Relaxed crystal structures

InMoO3 (R3c), relaxed in r2SCAN:
{"group": "R3c", "cell": {"a": 5.476, "c": 14.212}, "sites": [["In", "6a", 0, 0, 0.36], ["Mo", "6a", 0, 0, 0.1489], ["O", "18b", 0.2909, -0.0159, 0.2449]]}

InMoO3 (Pnma), relaxed in r2SCAN+U:
{"group": "Pbnm", "cell": {"a": 5.457, "b": 5.538, "c": 7.938}, "sites": [["In", "4c", 0.9901, 0.0497, 0.25], ["Mo", "4b", 0.5, 0, 0], ["O", "4c", 0.136, 0.4098, 0.25], ["O", "8d", 0.6792, 0.3192, 0.0732]]}

InMoO3 (P-1), relaxed in r2SCAN+U:
{"group": "P-1", "cell": {"a": 3.302, "b": 6.109, "c": 6.773, "alpha": 106.2, "beta": 92.48, "gamma": 98.62}, "sites": [["In", "2i", 0.0258, 0.2448, 0.3177], ["Mo", "2i", 0.3506, 0.68, 0.171], ["O", "2i", 0.152, 0.4002, 0.6453], ["O", "2i", 0.1637, 0.3126, 0.0295], ["O", "2i", 0.4708, 0.0387, 0.2914]]}

ZnSnMo2O6 (R3), relaxed in r2SCAN+U:
{"group": "R3", "cell": {"a": 5.372, "c": 14.276}, "sites": [["Zn", "3a", 0, 0, 0.365], ["Sn", "3a", 0, 0, 0.8469], ["Mo", "3a", 0, 0, 0.1462], ["Mo", "3a", 0, 0, 0.6418], ["O", "9b", 0.3111, 0.0077, 0.24], ["O", "9b", -0.0033, -0.2969, 0.7438]]}

InMoO3 (R32), relaxed in r2SCAN+U:
{"group": "R32", "cell": {"a": 5.493, "c": 14.27}, "sites": [["Mo", "6c", 0, 0, 0.1014], ["In", "6c", 0, 0, 0.3944], ["O", "9d", 0.2962, 0, 0], ["O", "9e", 0.6963, 0, 0.5]]}

CdSnMo2O6 (R3), relaxed in r2SCAN+U:
{"group": "R3", "cell": {"a": 5.478, "c": 14.485}, "sites": [["Cd", "3a", 0, 0, 0.364], ["Sn", "3a", 0, 0, 0.8471], ["Mo", "3a", 0, 0, 0.1474], ["Mo", "3a", 0, 0, 0.6425], ["O", "9b", 0.3154, 0.0005, 0.237], ["O", "9b", 0.0273, -0.2697, 0.745]]}

InMoO3 (R3c), relaxed in HSEsol:
{"group": "R3c", "cell": {"a": 5.408, "c": 14.124}, "sites": [["In", "6a", 0, 0, 0.36], ["Mo", "6a", 0, 0, 0.1497], ["O", "18b", 0.291, -0.0154, 0.2453]]}
